Relaxed point defects in PbSn3Hg4Li8Te16 (P-4m2)

Each is one defect in a periodic cell, named by the atoms that it adds and removes. Nearby atoms may have rearranged, and its site needn't be the most stable one. Unless it was free, the lattice is the bulk crystal's, which may come from another functional.

One interstitial Cu atom (CuHg8Li16Pb2Sn6Te32), relaxed in r2SCAN+rVV10 with the lattice free:
65
Lattice="-9.0478 -9.0422 0.008 -9.1059 9.1004 0.013 -27.2161 0.0837 -12.6043" pbc="T T T"
Hg -40.805 0.247 -12.581
Hg -31.783 0.069 -12.489
Te -33.987 4.66 -11.102
Te -33.945 -4.474 -10.971
Te -29.486 -4.45 -11.001
Te -24.994 0.023 -10.996
Te -29.486 4.629 -10.997
Te -38.583 0.113 -10.887
Te -34.073 0.137 -10.857
Te -29.589 0.112 -10.753
Li -34.038 -2.196 -9.492
Li -24.936 2.284 -9.483
Li -34.066 2.458 -9.457
Li -29.491 6.863 -9.457
Li -29.45 -6.695 -9.446
Li -29.493 -2.222 -9.441
Li -24.914 -2.23 -9.444
Li -29.529 2.429 -9.39
Te -27.201 -2.256 -7.996
Te -22.65 -2.151 -7.992
Te -31.783 -2.128 -7.995
Te -22.685 2.294 -7.98
Te -27.204 2.434 -7.973
Te -27.222 6.838 -7.961
Te -27.189 -6.684 -7.931
Te -31.819 2.307 -7.943
Hg -27.203 0.082 -6.356
Hg -22.69 -4.459 -6.322
Sn -27.205 -4.447 -6.299
Hg -18.11 0.028 -6.265
Sn -22.67 0.068 -6.331
Sn -27.209 4.638 -6.283
Hg -22.728 4.621 -6.324
Sn -22.732 9.107 -6.311
Te -20.354 -4.49 -4.682
Te -11.379 0.032 -4.711
Te -24.889 0.083 -4.674
Te -20.465 0.063 -4.651
Te -20.4 4.626 -4.682
Te -15.885 -4.408 -4.588
Te -15.802 -0.084 -4.567
Te -15.938 4.587 -4.644
Li -15.786 -6.745 -3.199
Cu -15.829 -2.26 -3.184
Li -20.418 -2.235 -3.221
Li -11.362 -2.214 -3.228
Li -15.856 2.284 -3.217
Li -11.363 2.289 -3.23
Li -20.456 2.364 -3.228
Li -15.857 6.868 -3.158
Te -18.048 -2.229 -1.876
Te -18.156 2.452 -1.866
Te -9.079 -2.24 -1.779
Te -9.061 2.262 -1.837
Te -13.556 -6.81 -1.677
Te -13.667 -2.27 -1.736
Te -13.605 2.382 -1.717
Te -13.589 6.835 -1.644
Hg -9.217 4.515 -0.204
Pb -9.246 -8.936 -0.096
Sn -13.508 -4.564 -0.076
Hg -9.004 -4.499 -0.083
Li -15.918 -2.18 -0.099
Pb -9.093 0.027 -0.037
Sn -13.622 4.588 -0.024
